Relaxed structures from a DFT study of cyclo[C(CHCH2)CH(O)CHCHCHCH] adsorbed on Ru(10-15)

They can include metastable forms and reference structures, such as a clean host or a free molecule. Learned potentials proposed many of the starting structures, and made any amorphous part.

A slab (C8H8ORu80), relaxed in rev-vdW-DF2 with the first 40 atoms held:
97
Lattice="12.5651 0 0 -1.1695 10.7792 0 0 0 22.5" pbc="T T F"
Ru 6.883 0.747 6
Ru 6.591 3.442 6
Ru 6.299 6.136 6
Ru 6.006 8.831 6
Ru 0.308 0.034 6.134
Ru 0.016 2.728 6.134
Ru -0.276 5.423 6.134
Ru -0.569 8.118 6.134
Ru 4.544 1.856 6.804
Ru 4.252 4.551 6.804
Ru 3.96 7.246 6.804
Ru 3.667 9.941 6.804
Ru 10.535 1.143 6.937
Ru 10.242 3.838 6.937
Ru 9.95 6.533 6.937
Ru 9.657 9.227 6.937
Ru 2.498 0.271 7.607
Ru 2.205 2.966 7.607
Ru 1.913 5.661 7.607
Ru 1.621 8.355 7.607
Ru 8.196 2.252 7.741
Ru 7.903 4.947 7.741
Ru 7.611 7.642 7.741
Ru 7.318 10.337 7.741
Ru 0.159 1.381 8.411
Ru -0.134 4.075 8.411
Ru -0.426 6.77 8.411
Ru -0.718 9.465 8.411
Ru 6.149 0.667 8.544
Ru 5.857 3.362 8.544
Ru 5.564 6.057 8.544
Ru 5.272 8.752 8.544
Ru 10.385 2.49 9.214
Ru 10.092 5.185 9.214
Ru 9.8 7.88 9.214
Ru 9.508 10.574 9.214
Ru 3.81 1.777 9.348
Ru 3.518 4.471 9.348
Ru 3.225 7.166 9.348
Ru 2.933 9.861 9.348
Ru 8.345 0.896 10.007
Ru 8.052 3.601 10.008
Ru 7.76 6.293 10.016
Ru 7.471 8.99 10.007
Ru 1.765 0.193 10.116
Ru 1.472 2.887 10.137
Ru 1.177 5.588 10.111
Ru 0.892 8.278 10.133
Ru 6.003 2.013 10.793
Ru 5.697 4.704 10.792
Ru 5.419 7.401 10.79
Ru 5.126 10.096 10.792
Ru 11.97 1.292 10.927
Ru 11.673 3.998 10.899
Ru 11.381 6.694 10.93
Ru 11.085 9.381 10.937
Ru 3.934 0.435 11.637
Ru 3.637 3.121 11.604
Ru 3.338 5.816 11.627
Ru 3.039 8.509 11.642
Ru 9.599 2.402 11.738
Ru 9.328 5.096 11.748
Ru 9.042 7.799 11.746
Ru 8.763 10.488 11.747
Ru 0.995 6.961 12.324
Ru 0.695 9.601 12.32
Ru 1.555 1.546 12.369
Ru 1.313 4.241 12.401
Ru 7.541 0.82 12.476
Ru 7.289 3.499 12.467
Ru 6.937 6.182 12.483
Ru 6.668 8.896 12.469
Ru 11.775 2.632 13.088
Ru 11.526 5.337 13.096
Ru 11.294 8.059 13.079
Ru 10.969 10.714 13.09
Ru 4.728 7.34 13.217
Ru 4.436 10.019 13.22
Ru 5.331 1.902 13.255
Ru 4.973 4.636 13.289
O 2.002 1.6 14.328
C 2.024 4.054 14.515
C 1.164 5.204 14.616
H 1.662 6.185 14.682
C 3.469 4.303 14.821
H 4.014 2.206 14.856
C 4.455 3.244 14.933
C 1.48 2.704 15.04
C -0.045 2.65 15.06
C -0.216 5.152 15.057
C 11.735 3.85 15.181
H 3.622 5.153 15.502
H 12.135 1.768 15.593
H 10.738 3.791 15.622
H -0.607 5.994 15.637
H 5.206 3.34 15.725
H 1.853 2.591 16.087

A slab (C8H8ORu80), relaxed in rev-vdW-DF2 with the first 40 atoms held:
97
Lattice="12.5651 0 0 -1.1695 10.7792 0 0 0 22.5" pbc="T T F"
Ru 6.883 0.747 6
Ru 6.591 3.442 6
Ru 6.299 6.136 6
Ru 6.006 8.831 6
Ru 0.308 0.034 6.134
Ru 0.016 2.728 6.134
Ru -0.276 5.423 6.134
Ru -0.569 8.118 6.134
Ru 4.544 1.856 6.804
Ru 4.252 4.551 6.804
Ru 3.96 7.246 6.804
Ru 3.667 9.941 6.804
Ru 10.535 1.143 6.937
Ru 10.242 3.838 6.937
Ru 9.95 6.533 6.937
Ru 9.657 9.227 6.937
Ru 2.498 0.271 7.607
Ru 2.205 2.966 7.607
Ru 1.913 5.661 7.607
Ru 1.621 8.355 7.607
Ru 8.196 2.252 7.741
Ru 7.903 4.947 7.741
Ru 7.611 7.642 7.741
Ru 7.318 10.337 7.741
Ru 0.159 1.381 8.411
Ru -0.134 4.075 8.411
Ru -0.426 6.77 8.411
Ru -0.718 9.465 8.411
Ru 6.149 0.667 8.544
Ru 5.857 3.362 8.544
Ru 5.564 6.057 8.544
Ru 5.272 8.752 8.544
Ru 10.385 2.49 9.214
Ru 10.092 5.185 9.214
Ru 9.8 7.88 9.214
Ru 9.508 10.574 9.214
Ru 3.81 1.777 9.348
Ru 3.518 4.471 9.348
Ru 3.225 7.166 9.348
Ru 2.933 9.861 9.348
Ru 8.347 0.91 10.007
Ru 8.065 3.595 10.008
Ru 7.754 6.3 10.004
Ru 7.465 8.984 10.007
Ru 1.766 0.185 10.114
Ru 1.477 2.882 10.117
Ru 1.178 5.582 10.12
Ru 0.891 8.269 10.129
Ru 6 2.011 10.796
Ru 5.711 4.717 10.804
Ru 5.421 7.405 10.794
Ru 5.12 10.102 10.804
Ru 11.992 1.291 10.928
Ru 11.681 4.006 10.943
Ru 11.384 6.674 10.952
Ru 11.093 9.39 10.963
Ru 3.932 0.417 11.639
Ru 3.639 3.122 11.639
Ru 3.335 5.815 11.639
Ru 9.328 5.123 11.71
Ru 9.039 7.787 11.722
Ru 3.047 8.515 11.65
Ru 8.754 10.475 11.697
Ru 9.613 2.4 11.784
Ru 1.625 1.531 12.316
Ru 1.314 4.228 12.322
Ru 0.973 6.93 12.343
Ru 0.718 9.593 12.332
Ru 7.571 0.855 12.496
Ru 7.23 3.54 12.464
Ru 6.958 6.228 12.474
Ru 6.653 8.886 12.469
Ru 11.993 2.645 13.09
Ru 11.547 5.317 13.143
Ru 11.302 8.027 13.09
Ru 5.277 1.948 13.232
Ru 5.006 4.64 13.234
Ru 4.718 7.332 13.229
Ru 4.436 10.03 13.235
Ru 10.973 10.728 13.175
O 8.95 2.041 13.771
H 8.189 10.239 14.32
C 10.239 0.098 14.483
H 9.206 4.597 14.532
C 9.848 1.542 14.783
C 10.221 4.882 14.825
C 11.096 2.41 14.964
C 11.184 3.861 15.099
C 10.179 10.249 15.133
C 12.346 1.723 15.222
C 12.482 0.297 15.364
H 10.264 5.782 15.449
H 10.157 9.198 15.436
H 0.623 2.329 15.566
H 9.248 1.551 15.72
H 12.064 4.183 15.666
H -0.344 10.672 15.809

A slab (C8H8ORu80), relaxed in rev-vdW-DF2 with the first 40 atoms held:
97
Lattice="12.5651 0 0 -1.1695 10.7792 0 0 0 22.5" pbc="T T F"
Ru 6.883 0.747 6
Ru 6.591 3.442 6
Ru 6.299 6.136 6
Ru 6.006 8.831 6
Ru 0.308 0.034 6.134
Ru 0.016 2.728 6.134
Ru -0.276 5.423 6.134
Ru -0.569 8.118 6.134
Ru 4.544 1.856 6.804
Ru 4.252 4.551 6.804
Ru 3.96 7.246 6.804
Ru 3.667 9.941 6.804
Ru 10.535 1.143 6.937
Ru 10.242 3.838 6.937
Ru 9.95 6.533 6.937
Ru 9.657 9.227 6.937
Ru 2.498 0.271 7.607
Ru 2.205 2.966 7.607
Ru 1.913 5.661 7.607
Ru 1.621 8.355 7.607
Ru 8.196 2.252 7.741
Ru 7.903 4.947 7.741
Ru 7.611 7.642 7.741
Ru 7.318 10.337 7.741
Ru 0.159 1.381 8.411
Ru -0.134 4.075 8.411
Ru -0.426 6.77 8.411
Ru -0.718 9.465 8.411
Ru 6.149 0.667 8.544
Ru 5.857 3.362 8.544
Ru 5.564 6.057 8.544
Ru 5.272 8.752 8.544
Ru 10.385 2.49 9.214
Ru 10.092 5.185 9.214
Ru 9.8 7.88 9.214
Ru 9.508 10.574 9.214
Ru 3.81 1.777 9.348
Ru 3.518 4.471 9.348
Ru 3.225 7.166 9.348
Ru 2.933 9.861 9.348
Ru 8.348 0.901 10.008
Ru 8.049 3.598 9.998
Ru 7.756 6.302 10.002
Ru 7.475 8.992 10.011
Ru 1.768 0.19 10.132
Ru 1.474 2.885 10.121
Ru 1.188 5.574 10.123
Ru 0.892 8.278 10.127
Ru 5.998 2.017 10.794
Ru 5.713 4.711 10.792
Ru 5.421 7.408 10.793
Ru 5.13 10.1 10.794
Ru 11.685 3.98 10.934
Ru 11.395 6.707 10.914
Ru 11.971 1.315 10.965
Ru 11.088 9.379 10.952
Ru 3.928 0.424 11.641
Ru 3.639 3.123 11.639
Ru 3.363 5.819 11.62
Ru 3.049 8.511 11.642
Ru 9.607 2.399 11.72
Ru 9.305 5.105 11.701
Ru 9.052 7.792 11.733
Ru 8.751 10.494 11.737
Ru 1.603 1.508 12.328
Ru 1.038 6.934 12.312
Ru 0.692 9.629 12.335
Ru 1.294 4.274 12.365
Ru 7.545 0.822 12.473
Ru 7.253 3.515 12.47
Ru 6.964 6.211 12.473
Ru 6.673 8.905 12.473
Ru 11.487 5.329 13.067
Ru 11.009 10.72 13.092
Ru 5.319 1.939 13.229
Ru 11.895 2.645 13.176
Ru 5.032 4.642 13.232
Ru 4.738 7.33 13.227
Ru 11.365 8.035 13.156
Ru 4.443 10.023 13.229
O 1.709 4.808 14.283
C 10.574 3.275 15.049
C 10.732 4.712 15.03
H 9.561 2.869 15.057
C 0.408 2.952 15.11
C -0.529 5.313 15.122
C 0.727 4.435 15.24
H 9.832 5.314 15.182
C -0.374 6.751 15.151
H 0.667 7.086 15.231
H 1.272 2.307 15.297
C 11.673 2.421 15.331
C 11.174 7.748 15.287
H 10.151 7.439 15.53
H 11.506 1.386 15.643
H 11.481 8.69 15.755
H 1.192 4.61 16.238

A slab (C8H8ORu80), relaxed in rev-vdW-DF2 with the first 40 atoms held:
97
Lattice="12.5651 0 0 -1.1695 10.7792 0 0 0 22.5" pbc="T T F"
Ru 6.883 0.747 6
Ru 6.591 3.442 6
Ru 6.299 6.136 6
Ru 6.006 8.831 6
Ru 0.308 0.034 6.134
Ru 0.016 2.728 6.134
Ru -0.276 5.423 6.134
Ru -0.569 8.118 6.134
Ru 4.544 1.856 6.804
Ru 4.252 4.551 6.804
Ru 3.96 7.246 6.804
Ru 3.667 9.941 6.804
Ru 10.535 1.143 6.937
Ru 10.242 3.838 6.937
Ru 9.95 6.533 6.937
Ru 9.657 9.227 6.937
Ru 2.498 0.271 7.607
Ru 2.205 2.966 7.607
Ru 1.913 5.661 7.607
Ru 1.621 8.355 7.607
Ru 8.196 2.252 7.741
Ru 7.903 4.947 7.741
Ru 7.611 7.642 7.741
Ru 7.318 10.337 7.741
Ru 0.159 1.381 8.411
Ru -0.134 4.075 8.411
Ru -0.426 6.77 8.411
Ru -0.718 9.465 8.411
Ru 6.149 0.667 8.544
Ru 5.857 3.362 8.544
Ru 5.564 6.057 8.544
Ru 5.272 8.752 8.544
Ru 10.385 2.49 9.214
Ru 10.092 5.185 9.214
Ru 9.8 7.88 9.214
Ru 9.508 10.574 9.214
Ru 3.81 1.777 9.348
Ru 3.518 4.471 9.348
Ru 3.225 7.166 9.348
Ru 2.933 9.861 9.348
Ru 8.365 0.91 10.029
Ru 8.065 3.591 10.015
Ru 7.757 6.299 10.003
Ru 7.469 8.986 10.035
Ru 1.76 0.194 10.11
Ru 1.471 2.883 10.112
Ru 1.187 5.58 10.116
Ru 0.889 8.277 10.11
Ru 5.982 2.03 10.779
Ru 5.714 4.712 10.806
Ru 5.396 7.394 10.788
Ru 5.117 10.094 10.78
Ru 11.977 1.312 10.945
Ru 11.675 3.99 10.947
Ru 11.39 6.687 10.929
Ru 11.1 9.38 10.938
Ru 3.917 0.431 11.631
Ru 3.047 8.498 11.627
Ru 3.632 3.132 11.654
Ru 9.342 5.122 11.72
Ru 3.344 5.817 11.655
Ru 9.051 7.767 11.717
Ru 9.601 2.421 11.831
Ru 8.717 10.466 11.763
Ru 1.591 1.511 12.338
Ru 1.3 4.238 12.33
Ru 0.986 6.933 12.325
Ru 0.703 9.633 12.33
Ru 7.541 0.819 12.483
Ru 7.259 3.567 12.46
Ru 6.956 6.2 12.465
Ru 6.682 8.886 12.512
Ru 11.922 2.676 13.103
Ru 11.601 5.374 13.087
Ru 11.34 8.021 13.089
Ru 11.091 10.745 13.098
Ru 5.266 1.986 13.226
Ru 5.009 4.644 13.23
Ru 4.685 7.286 13.239
Ru 4.361 10.019 13.252
O 9.206 10.374 13.789
C 9.136 2.233 14.205
C 8.471 0.942 14.427
H 8.446 3.089 14.375
C 7.312 9.187 14.574
C 10.511 2.527 14.661
C 8.126 10.471 14.709
C 7.063 0.897 14.776
H 7.886 8.3 14.869
C 5.94 9.207 15.026
H 6.601 1.848 15.117
H 10.576 3.526 15.131
C 5.236 10.441 15.188
H 10.95 1.754 15.316
H 5.534 8.308 15.508
H 8.573 10.542 15.727
H 4.394 10.499 15.884

A slab (C8H8ORu80), relaxed in rev-vdW-DF2 with the first 40 atoms held:
97
Lattice="12.5651 0 0 -1.1695 10.7792 0 0 0 22.5" pbc="T T F"
Ru 6.883 0.747 6
Ru 6.591 3.442 6
Ru 6.299 6.136 6
Ru 6.006 8.831 6
Ru 0.308 0.034 6.134
Ru 0.016 2.728 6.134
Ru -0.276 5.423 6.134
Ru -0.569 8.118 6.134
Ru 4.544 1.856 6.804
Ru 4.252 4.551 6.804
Ru 3.96 7.246 6.804
Ru 3.667 9.941 6.804
Ru 10.535 1.143 6.937
Ru 10.242 3.838 6.937
Ru 9.95 6.533 6.937
Ru 9.657 9.227 6.937
Ru 2.498 0.271 7.607
Ru 2.205 2.966 7.607
Ru 1.913 5.661 7.607
Ru 1.621 8.355 7.607
Ru 8.196 2.252 7.741
Ru 7.903 4.947 7.741
Ru 7.611 7.642 7.741
Ru 7.318 10.337 7.741
Ru 0.159 1.381 8.411
Ru -0.134 4.075 8.411
Ru -0.426 6.77 8.411
Ru -0.718 9.465 8.411
Ru 6.149 0.667 8.544
Ru 5.857 3.362 8.544
Ru 5.564 6.057 8.544
Ru 5.272 8.752 8.544
Ru 10.385 2.49 9.214
Ru 10.092 5.185 9.214
Ru 9.8 7.88 9.214
Ru 9.508 10.574 9.214
Ru 3.81 1.777 9.348
Ru 3.518 4.471 9.348
Ru 3.225 7.166 9.348
Ru 2.933 9.861 9.348
Ru 8.361 0.914 10.029
Ru 8.057 3.594 10.047
Ru 7.764 6.295 10.002
Ru 7.463 8.992 10.002
Ru 1.766 0.192 10.113
Ru 1.467 2.882 10.112
Ru 1.177 5.575 10.108
Ru 0.896 8.279 10.11
Ru 6.006 2.014 10.793
Ru 5.697 4.721 10.78
Ru 5.423 7.399 10.801
Ru 5.129 10.095 10.801
Ru 11.972 1.292 10.944
Ru 11.687 3.997 10.928
Ru 11.391 6.699 10.931
Ru 11.1 9.386 10.925
Ru 3.918 0.412 11.631
Ru 3.609 3.117 11.631
Ru 3.336 5.812 11.635
Ru 3.06 8.509 11.635
Ru 9.343 5.119 11.736
Ru 9.054 7.823 11.698
Ru 8.751 10.469 11.733
Ru 9.589 2.404 11.826
Ru 1.574 1.541 12.336
Ru 1.278 4.217 12.337
Ru 1.051 6.926 12.309
Ru 0.7 9.611 12.318
Ru 7.521 0.777 12.478
Ru 7.004 6.211 12.537
Ru 6.663 8.911 12.471
Ru 7.215 3.466 12.561
Ru 11.917 2.663 13.083
Ru 11.676 5.381 13.134
Ru 11.355 8.063 13.117
Ru 11.031 10.707 13.083
Ru 5.223 1.856 13.214
Ru 4.92 4.612 13.23
Ru 4.689 7.348 13.228
Ru 4.418 10.005 13.228
O 10.046 2.573 13.926
C 8.674 6.012 14.354
C 9.726 5.006 14.479
H 8.986 7.048 14.51
C 7.877 3.256 14.609
C 7.31 5.718 14.641
C 9.349 3.542 14.736
C 6.905 4.315 14.667
H 7.587 2.293 15.045
C 11.594 6.683 14.983
C 10.975 5.389 15.111
H 10.926 7.601 15.065
H 5.935 4.076 15.162
H 6.735 6.443 15.225
H -0.047 6.826 15.547
H 11.464 4.634 15.736
H 9.67 3.304 15.774
